Relaxed structures from a DFT study of interstitial Cu at the 30° Shockley partial in Si (Fd-3m)

They can include metastable forms and reference structures, such as a clean host or a free molecule. Learned potentials proposed many of the starting structures, and made any amorphous part.

The defect in the dipole's cell (CuSi576, charge -1), relaxed in r2SCAN:
577
Lattice="20.5541 -18.8822 0.9265 19.5229 18.8822 -0.7957 0 0 15.3992" pbc="T T T"
Si 11.992 9.027 -0.315
Si 27.564 9.826 -0.268
Si 16.496 5.888 -0.152
Si 25.375 6.675 -0.181
Si 25.358 9.023 -0.188
Si 14.231 9.809 -0.204
Si 14.257 12.177 -0.183
Si 16.549 3.532 -0.084
Si 23.217 3.532 -0.072
Si 23.166 5.884 -0.129
Si 18.721 6.668 -0.126
Si 18.704 9.024 -0.142
Si 20.927 9.807 -0.138
Si 20.938 12.164 -0.109
Si 23.158 12.949 -0.134
Si 16.5 12.952 -0.118
Si 23.194 15.305 -0.066
Si 21.011 2.741 -0.045
Si 16.56 15.311 -0.045
Si 18.802 16.106 -0.019
Si 12.383 -0.413 0.147
Si 18.916 -0.398 0.087
Si 14.555 0.388 0.076
Si 21.118 0.388 0.067
Si 19.054 -2.75 0.189
Si 12.428 -2.78 0.272
Si 25.76 -2.748 0.262
Si 28.089 -6.663 0.411
Si 10.29 -6.035 0.436
Si 10.288 -3.726 0.439
Si 30.325 -5.844 0.513
Si 30.334 -3.454 0.464
Si 8.049 -6.725 0.555
Si 5.878 -2.774 0.672
Si 32.603 -2.723 0.825
Si 5.955 -0.394 0.85
Si 3.791 0.408 0.94
Si 39.553 -0.409 1.065
Si 37.363 0.396 1.115
Si 4.068 2.763 1.164
Si 6.336 3.528 1.247
Si 32.819 -0.38 1.262
Si 6.38 5.893 1.325
Si 33.114 3.603 1.42
Si 33.132 5.944 1.476
Si 8.629 6.646 1.523
Si 30.901 2.869 1.632
Si 28.69 6.728 1.613
Si 28.686 9.064 1.631
Si 10.877 9.837 1.584
Si 9.189 -0.625 1.721
Si 10.952 2.692 1.683
Si 13.135 5.877 1.683
Si 26.496 5.899 1.73
Si 15.355 9.029 1.735
Si 24.25 9.801 1.747
Si 13.175 3.515 1.766
Si 26.531 3.548 1.797
Si 19.838 5.881 1.808
Si 15.365 6.668 1.758
Si 22.054 6.667 1.797
Si 22.034 9.018 1.783
Si 17.587 9.81 1.781
Si 24.253 12.149 1.773
Si 17.606 12.169 1.809
Si 19.836 12.953 1.826
Si 17.676 2.743 1.865
Si 24.335 2.744 1.853
Si 19.892 3.527 1.869
Si 19.888 15.31 1.899
Si 22.114 16.106 1.883
Si 15.6 -0.401 2.049
Si 22.256 -0.401 1.991
Si 28.81 -0.399 1.959
Si 11.25 0.366 2.044
Si 17.804 0.391 2.01
Si 24.456 0.392 1.958
Si 17.968 -16.117 2.092
Si 20.193 -15.32 2.078
Si 20.181 -3.536 2.123
Si 15.731 -2.754 2.137
Si 22.398 -2.752 2.129
Si 20.243 -12.963 2.152
Si 15.822 -12.159 2.202
Si 22.473 -12.179 2.171
Si 15.824 -9.809 2.231
Si 22.49 -9.82 2.203
Si 18.041 -9.027 2.196
Si 18.019 -6.674 2.187
Si 24.71 -6.681 2.232
Si 13.575 -5.905 2.247
Si 20.237 -5.891 2.179
Si 13.532 -3.552 2.199
Si 26.9 -3.531 2.229
Si 30.879 0.598 2.226
Si 11.388 -9.062 2.348
Si 24.723 -9.042 2.252
Si 26.941 -5.893 2.309
Si 9.173 -2.885 2.331
Si 29.126 -2.72 2.318
Si 29.202 -9.854 2.407
Si 11.378 -6.724 2.373
Si 31.451 -6.664 2.47
Si 6.942 -5.956 2.499
Si 6.963 -3.617 2.547
Si 33.699 -5.907 2.659
Si 33.748 -3.543 2.734
Si 7.258 0.364 2.7
Si 36.014 -2.774 2.814
Si 2.721 -0.407 2.858
Si 0.531 0.398 2.908
Si 36.288 -0.419 3.031
Si 34.122 0.383 3.117
Si 7.481 2.704 3.155
Si 34.196 2.763 3.301
Si 32.027 6.716 3.419
Si 9.751 3.432 3.541
Si 29.779 3.706 3.534
Si 9.754 5.823 3.481
Si 29.788 6.018 3.535
Si 11.992 9.028 3.536
Si 11.989 6.648 3.582
Si 14.23 9.814 3.648
Si 27.577 9.814 3.584
Si 14.317 2.734 3.732
Si 27.641 2.765 3.715
Si 16.491 5.883 3.699
Si 23.175 5.884 3.718
Si 18.717 6.666 3.725
Si 25.387 6.675 3.668
Si 18.703 9.023 3.708
Si 25.365 9.025 3.661
Si 20.927 9.808 3.712
Si 14.252 12.183 3.672
Si 20.944 12.165 3.74
Si 16.494 12.954 3.737
Si 23.166 12.951 3.715
Si 21.02 2.742 3.803
Si 16.541 3.526 3.77
Si 23.227 3.532 3.777
Si 16.549 15.314 3.815
Si 23.216 15.308 3.78
Si 18.789 16.106 3.837
Si 18.95 -0.396 3.93
Si 25.516 -0.403 3.92
Si 21.151 0.39 3.912
Si 27.685 0.401 3.852
Si 21.279 -16.116 3.995
Si 16.882 -15.314 4.037
Si 23.521 -15.322 4.023
Si 19.06 -2.75 4.037
Si 14.444 0.385 3.957
Si 16.919 -12.958 4.109
Si 23.579 -12.963 4.099
Si 19.139 -12.172 4.086
Si 19.149 -9.816 4.118
Si 21.373 -9.034 4.125
Si 21.354 -6.678 4.112
Si 16.907 -5.892 4.113
Si 23.579 -5.899 4.142
Si 16.853 -3.54 4.061
Si 23.526 -3.543 4.076
Si 12.42 -2.775 4.13
Si 25.746 -2.748 4.118
Si 12.231 -0.43 4.053
Si 25.821 -12.189 4.167
Si 12.51 -9.834 4.243
Si 25.846 -9.822 4.19
Si 14.715 -9.03 4.166
Si 14.697 -6.681 4.16
Si 28.086 -9.041 4.305
Si 28.092 -6.663 4.259
Si 10.246 -5.913 4.295
Si 10.229 -3.553 4.304
Si 30.345 -3.461 4.3
Si 8.046 -6.722 4.407
Si 30.331 -5.847 4.358
Si 5.919 -2.793 4.515
Si 6.134 -0.431 4.639
Si 32.629 -2.738 4.654
Si 3.927 0.391 4.745
Si 30.928 0.602 4.714
Si 32.984 -0.406 5.011
Si 39.497 -0.408 4.95
Si 37.305 0.396 5.012
Si 4.087 2.755 5.004
Si 6.35 3.518 5.081
Si 33.132 3.612 5.246
Si 6.389 5.886 5.166
Si 33.141 5.95 5.319
Si 30.934 2.856 5.36
Si 8.634 6.645 5.368
Si 10.876 9.84 5.435
Si 10.924 2.678 5.549
Si 13.126 5.867 5.536
Si 28.694 6.719 5.497
Si 28.688 9.057 5.5
Si 13.159 3.5 5.62
Si 26.535 3.546 5.641
Si 26.496 5.898 5.589
Si 15.359 6.661 5.608
Si 22.057 6.664 5.643
Si 15.353 9.024 5.583
Si 22.034 9.016 5.633
Si 17.587 9.805 5.63
Si 24.25 9.797 5.597
Si 24.249 12.146 5.628
Si 28.981 -0.362 5.697
Si 17.682 2.744 5.711
Si 24.338 2.745 5.708
Si 19.897 3.529 5.716
Si 19.84 5.882 5.655
Si 17.609 12.165 5.656
Si 19.839 12.952 5.673
Si 19.895 15.31 5.741
Si 22.123 16.107 5.723
Si 17.826 0.392 5.835
Si 24.441 0.393 5.84
Si 17.955 -16.117 5.948
Si 20.184 -15.319 5.932
Si 15.631 -0.402 5.857
Si 22.246 -0.402 5.863
Si 20.238 -12.961 6.004
Si 15.828 -12.155 6.047
Si 22.469 -12.174 6.024
Si 18.042 -9.025 6.048
Si 18.018 -6.673 6.04
Si 20.236 -5.891 6.031
Si 13.539 -3.557 6.047
Si 20.179 -3.537 5.975
Si 15.736 -2.755 5.979
Si 22.395 -2.754 5.983
Si 11.095 0.347 5.994
Si 15.826 -9.806 6.081
Si 22.49 -9.815 6.053
Si 24.725 -9.035 6.103
Si 24.719 -6.672 6.081
Si 13.579 -5.909 6.09
Si 26.919 -3.514 6.074
Si 29.155 -2.692 6.145
Si 11.389 -9.068 6.172
Si 11.381 -6.731 6.173
Si 26.953 -5.881 6.156
Si 29.203 -9.854 6.256
Si 31.444 -6.66 6.324
Si 9.146 -2.873 6.309
Si 6.936 -5.959 6.355
Si 6.945 -3.621 6.427
Si 33.69 -5.899 6.518
Si 33.731 -3.531 6.599
Si 35.994 -2.766 6.673
Si 2.779 -0.405 6.656
Si 0.586 0.398 6.718
Si 7.094 0.393 6.654
Si 36.16 -0.402 6.921
Si 9.145 -0.62 6.966
Si 33.957 0.422 7.02
Si 7.451 2.723 7.026
Si 34.163 2.782 7.156
Si 9.747 5.829 7.335
Si 32.031 6.717 7.266
Si 9.735 3.441 7.397
Si 29.845 3.549 7.365
Si 29.831 5.908 7.377
Si 11.984 6.649 7.432
Si 11.991 9.028 7.385
Si 27.566 9.822 7.431
Si 16.497 5.888 7.547
Si 25.379 6.671 7.519
Si 25.361 9.02 7.512
Si 14.231 9.81 7.496
Si 14.257 12.177 7.517
Si 27.845 0.417 7.638
Si 14.33 2.735 7.577
Si 27.658 2.763 7.556
Si 16.549 3.532 7.616
Si 23.223 3.53 7.627
Si 23.169 5.882 7.57
Si 18.722 6.668 7.574
Si 18.704 9.024 7.558
Si 20.927 9.807 7.562
Si 20.938 12.163 7.592
Si 23.157 12.949 7.566
Si 16.499 12.953 7.581
Si 23.194 15.305 7.634
Si 25.633 -0.398 7.734
Si 21.016 2.74 7.653
Si 16.559 15.312 7.654
Si 18.801 16.107 7.68
Si 21.291 -16.116 7.837
Si 12.381 -0.412 7.848
Si 18.918 -0.398 7.789
Si 14.552 0.389 7.777
Si 21.123 0.388 7.769
Si 16.864 -15.317 7.891
Si 23.532 -15.324 7.863
Si 23.585 -12.965 7.943
Si 19.135 -12.173 7.938
Si 16.846 -3.537 7.913
Si 23.536 -3.536 7.923
Si 19.054 -2.75 7.889
Si 16.912 -12.959 7.96
Si 25.827 -12.194 8.011
Si 19.15 -9.816 7.968
Si 25.849 -9.825 8.037
Si 14.71 -9.033 8.016
Si 21.374 -9.032 7.975
Si 14.687 -6.683 8.013
Si 21.36 -6.675 7.961
Si 16.898 -5.891 7.964
Si 23.587 -5.893 7.99
Si 12.427 -2.78 7.972
Si 25.762 -2.745 7.963
Si 12.496 -9.819 8.092
Si 28.089 -6.661 8.11
Si 10.29 -6.035 8.136
Si 10.288 -3.726 8.139
Si 28.087 -9.041 8.155
Si 30.323 -5.836 8.211
Si 30.328 -3.445 8.152
Si 8.05 -6.727 8.254
Si 5.878 -2.773 8.372
Si 32.599 -2.716 8.522
Si 5.953 -0.392 8.55
Si 3.788 0.409 8.641
Si 39.552 -0.407 8.763
Si 37.362 0.398 8.811
Si 4.066 2.764 8.864
Si 6.335 3.529 8.947
Si 32.829 -0.372 8.953
Si 6.38 5.894 9.024
Si 33.117 3.609 9.123
Si 33.137 5.947 9.171
Si 8.629 6.648 9.222
Si 30.907 2.882 9.336
Si 28.698 6.716 9.299
Si 28.689 9.056 9.327
Si 10.877 9.839 9.284
Si 9.188 -0.625 9.422
Si 10.952 2.693 9.383
Si 13.135 5.878 9.382
Si 26.502 5.898 9.433
Si 15.355 9.03 9.434
Si 24.251 9.8 9.446
Si 13.175 3.516 9.465
Si 26.544 3.546 9.484
Si 19.839 5.881 9.507
Si 15.365 6.668 9.457
Si 22.056 6.665 9.496
Si 22.035 9.017 9.483
Si 17.587 9.809 9.48
Si 24.253 12.149 9.472
Si 17.605 12.169 9.509
Si 19.835 12.953 9.526
Si 28.836 -0.379 9.647
Si 24.487 0.391 9.647
Si 17.678 2.743 9.563
Si 24.346 2.744 9.551
Si 19.895 3.527 9.567
Si 19.887 15.311 9.598
Si 22.113 16.107 9.582
Si 15.6 -0.401 9.748
Si 22.28 -0.401 9.685
Si 11.248 0.367 9.745
Si 17.805 0.391 9.709
Si 17.967 -16.115 9.788
Si 20.193 -15.319 9.776
Si 20.185 -3.535 9.822
Si 15.731 -2.755 9.836
Si 22.403 -2.753 9.829
Si 20.243 -12.962 9.851
Si 15.826 -12.156 9.901
Si 22.473 -12.178 9.871
Si 15.826 -9.807 9.929
Si 22.491 -9.819 9.902
Si 18.043 -9.025 9.896
Si 18.021 -6.672 9.886
Si 24.714 -6.678 9.931
Si 13.575 -5.906 9.946
Si 20.239 -5.889 9.878
Si 13.532 -3.553 9.898
Si 26.905 -3.527 9.928
Si 30.899 0.622 9.915
Si 11.388 -9.064 10.046
Si 24.724 -9.04 9.952
Si 26.945 -5.89 10.009
Si 9.172 -2.885 10.03
Si 29.129 -2.706 10.013
Si 29.202 -9.852 10.107
Si 11.378 -6.726 10.072
Si 31.449 -6.66 10.168
Si 6.942 -5.955 10.197
Si 6.963 -3.617 10.246
Si 33.697 -5.905 10.359
Si 33.744 -3.54 10.431
Si 7.257 0.364 10.4
Si 36.012 -2.773 10.512
Si 2.718 -0.407 10.559
Si 0.527 0.399 10.608
Si 36.289 -0.418 10.728
Si 34.123 0.385 10.811
Si 7.481 2.705 10.855
Si 34.205 2.764 10.996
Si 32.03 6.716 11.115
Si 9.751 3.432 11.24
Si 29.777 3.713 11.225
Si 9.754 5.823 11.18
Si 29.79 6.024 11.234
Si 11.991 9.028 11.235
Si 11.989 6.648 11.281
Si 14.229 9.814 11.348
Si 27.578 9.816 11.276
Si 14.317 2.735 11.43
Si 27.643 2.776 11.417
Si 16.491 5.883 11.398
Si 23.176 5.883 11.418
Si 18.717 6.666 11.424
Si 25.387 6.676 11.364
Si 18.703 9.023 11.407
Si 25.365 9.026 11.36
Si 20.927 9.808 11.411
Si 14.251 12.183 11.371
Si 20.944 12.165 11.439
Si 16.493 12.954 11.436
Si 23.166 12.951 11.413
Si 27.708 0.416 11.544
Si 21.022 2.742 11.501
Si 16.543 3.526 11.468
Si 23.23 3.53 11.473
Si 16.548 15.313 11.512
Si 23.215 15.309 11.479
Si 18.788 16.106 11.536
Si 18.956 -0.396 11.624
Si 25.534 -0.397 11.623
Si 21.16 0.39 11.603
Si 21.278 -16.116 11.694
Si 16.888 -15.313 11.736
Si 23.52 -15.322 11.723
Si 19.062 -2.749 11.736
Si 14.444 0.385 11.655
Si 16.922 -12.957 11.807
Si 23.579 -12.963 11.799
Si 19.142 -12.171 11.785
Si 19.15 -9.814 11.817
Si 21.375 -9.032 11.824
Si 21.357 -6.675 11.812
Si 16.908 -5.892 11.812
Si 23.583 -5.896 11.841
Si 16.854 -3.54 11.76
Si 23.529 -3.54 11.776
Si 12.42 -2.775 11.829
Si 25.75 -2.744 11.816
Si 12.232 -0.429 11.753
Si 25.822 -12.189 11.867
Si 12.511 -9.833 11.941
Si 25.847 -9.821 11.89
Si 14.717 -9.028 11.864
Si 14.697 -6.679 11.859
Si 28.087 -9.04 12.006
Si 28.093 -6.661 11.959
Si 10.246 -5.913 11.993
Si 10.229 -3.552 12.003
Si 30.345 -3.455 11.996
Si 8.046 -6.721 12.104
Si 30.331 -5.843 12.056
Si 5.919 -2.793 12.214
Si 6.133 -0.431 12.339
Si 32.63 -2.738 12.354
Si 3.925 0.391 12.445
Si 30.953 0.603 12.386
Si 32.999 -0.408 12.713
Si 39.492 -0.407 12.653
Si 37.299 0.396 12.714
Si 4.086 2.755 12.704
Si 6.349 3.518 12.78
Si 6.389 5.886 12.865
Si 30.955 2.893 13.049
Si 33.158 3.618 12.95
Si 33.146 5.955 13.016
Si 8.634 6.645 13.068
Si 10.876 9.84 13.134
Si 10.924 2.678 13.248
Si 13.126 5.867 13.235
Si 28.683 6.737 13.182
Si 28.685 9.071 13.197
Si 13.16 3.5 13.319
Si 26.527 3.551 13.338
Si 26.491 5.903 13.29
Si 15.359 6.661 13.307
Si 22.056 6.665 13.342
Si 15.353 9.024 13.282
Si 22.034 9.017 13.331
Si 17.587 9.805 13.329
Si 24.249 9.799 13.295
Si 24.249 12.147 13.326
Si 28.983 -0.397 13.401
Si 17.682 2.744 13.409
Si 24.333 2.748 13.411
Si 19.896 3.528 13.414
Si 19.84 5.882 13.355
Si 17.609 12.165 13.355
Si 19.839 12.952 13.372
Si 19.894 15.309 13.441
Si 22.123 16.107 13.423
Si 17.829 0.393 13.53
Si 24.436 0.396 13.531
Si 17.957 -16.117 13.648
Si 20.185 -15.319 13.634
Si 15.634 -0.402 13.553
Si 22.244 -0.402 13.559
Si 20.239 -12.961 13.705
Si 15.833 -12.152 13.747
Si 22.469 -12.174 13.724
Si 18.044 -9.024 13.747
Si 18.019 -6.672 13.74
Si 20.237 -5.89 13.731
Si 13.539 -3.556 13.746
Si 20.18 -3.536 13.674
Si 15.737 -2.755 13.677
Si 22.395 -2.753 13.681
Si 11.096 0.347 13.693
Si 15.828 -9.803 13.78
Si 22.491 -9.814 13.753
Si 24.725 -9.034 13.803
Si 24.719 -6.671 13.782
Si 13.58 -5.908 13.789
Si 26.92 -3.513 13.772
Si 11.389 -9.065 13.87
Si 11.382 -6.728 13.872
Si 26.953 -5.881 13.857
Si 29.162 -2.717 13.861
Si 29.203 -9.855 13.956
Si 31.445 -6.66 14.022
Si 9.146 -2.873 14.009
Si 6.936 -5.959 14.053
Si 6.945 -3.622 14.126
Si 33.691 -5.901 14.218
Si 33.733 -3.533 14.298
Si 35.995 -2.768 14.373
Si 2.778 -0.405 14.356
Si 0.585 0.398 14.418
Si 7.095 0.392 14.353
Si 36.158 -0.404 14.628
Si 9.146 -0.62 14.665
Si 33.95 0.418 14.729
Cu 30.077 1.288 14.703
Si 7.452 2.723 14.725
Si 34.168 2.777 14.862
Si 9.747 5.828 15.034
Si 32.045 6.729 14.965
Si 9.736 3.441 15.096
Si 29.819 3.629 15.086
Si 29.828 5.981 15.072
Si 11.985 6.648 15.131
Si 14.33 2.734 15.277
Si 27.637 2.772 15.261
Si 25.585 -0.401 15.444
Si 27.806 0.401 15.364
Si 21.292 -16.116 15.538
Si 16.869 -15.317 15.594
Si 23.532 -15.325 15.563
Si 23.585 -12.965 15.643
Si 19.135 -12.174 15.638
Si 16.846 -3.537 15.612
Si 23.533 -3.535 15.623
Si 16.912 -12.96 15.661
Si 25.828 -12.195 15.711
Si 19.15 -9.816 15.668
Si 25.848 -9.826 15.737
Si 14.714 -9.028 15.715
Si 21.374 -9.032 15.675
Si 14.688 -6.679 15.712
Si 21.358 -6.675 15.661
Si 16.899 -5.89 15.664
Si 23.585 -5.894 15.691
Si 12.499 -9.808 15.792
Si 28.086 -9.043 15.854
